Relaxed structures: In0.1875Al0.125Ga0.6875As/Al0.5Ga0.5As0.8125Sb0.1875 on GaAs(001)

Each layer is strained to the substrate's lattice, and an alloy is one quasirandom cell.

A superlattice of the two layers (Al14As43Ga29In5Sb5), relaxed in r2SCAN:
96
Lattice="7.9917 0 0 0 7.9917 0 0 0 34.9504" pbc="T T T"
In 3.996 7.977 0.72
In 7.985 0.099 0.795
Ga 0.024 3.929 0.787
Ga 3.968 4.002 0.761
As 1.989 3.979 2.223
As 5.999 3.978 2.177
As 2.015 0.009 2.385
As 5.97 0.01 2.386
Ga 1.999 2.039 3.718
Ga 5.99 2.051 3.702
Ga 1.971 5.947 3.69
Ga 6.016 5.935 3.674
As 3.998 5.887 5.048
As 7.987 2.003 5.141
As 3.998 2.096 5.093
As 7.985 5.984 5.141
Ga 0 3.994 6.556
Ga 3.995 4.004 6.568
In 3.996 7.974 6.582
Al 7.989 7.988 6.579
As 1.995 3.988 7.97
As 5.997 3.996 7.968
As 1.898 7.985 8.107
As 6.09 7.987 8.105
Al 1.983 2.039 9.445
Ga 6.01 2.045 9.444
Ga 1.98 5.935 9.445
Ga 6.011 5.942 9.443
As 3.997 2.084 10.829
As 3.999 5.907 10.829
As 0.001 2.103 10.864
As 7.988 5.886 10.865
Ga 4.007 3.996 12.341
Ga 7.98 3.996 12.38
In -0.001 7.989 12.372
In 3.999 7.991 12.372
As 2.006 3.997 13.765
As 5.986 3.999 13.813
As 1.998 7.986 13.995
As 5.997 7.984 14.001
Ga 6 2.041 15.303
Ga 1.992 2.066 15.268
Ga 2.005 5.921 15.281
Ga 5.992 5.946 15.323
As 0.019 2.046 16.714
As 3.978 2.044 16.677
As 0.024 5.941 16.714
As 3.978 5.944 16.722
Ga 3.922 0.022 18.036
Al 0.111 7.985 18.053
Ga 0.006 3.997 18.199
Ga 3.993 3.969 18.171
As 2.021 0.02 19.565
Sb 5.991 0.013 19.565
As 2.016 3.975 19.605
As 5.979 3.965 19.604
Al 2 1.994 21.045
Al 2.098 5.999 20.961
Al 6.003 2.08 21.142
Ga 5.894 5.904 21.052
As 0.027 2.011 22.529
As 3.978 2.004 22.492
Sb 0.015 5.989 22.519
As 3.97 5.984 22.53
Al 3.996 0.024 23.927
Ga 3.982 3.97 23.94
Al 7.99 0.097 24.04
Al 0.013 3.907 24.054
As 2.034 0.036 25.399
As 5.957 0.04 25.398
As 2.034 3.96 25.406
As 5.959 3.965 25.405
Ga 2.075 5.984 26.757
Ga 5.901 6.001 26.774
Al 2.013 2.007 26.858
Ga 5.968 1.998 26.879
As 0.012 2.017 28.282
As 3.978 2.005 28.281
Sb 0.004 6.005 28.288
As 3.976 5.989 28.271
Ga 3.935 0.014 29.675
Ga 3.994 3.981 29.705
Al 0.11 0.12 29.796
Ga 7.989 3.923 29.813
As 2.058 0.047 31.25
As 5.953 3.942 31.179
As 2.034 3.965 31.174
Sb 5.965 0.029 31.27
Al 2.098 5.967 32.566
Al 2.034 2.047 32.697
Ga 5.892 5.855 32.667
Al 5.964 2.131 32.805
As 0.027 2.113 34.121
Sb 0.019 5.917 34.12
As 3.961 5.876 34.135
As 3.969 2.112 34.186
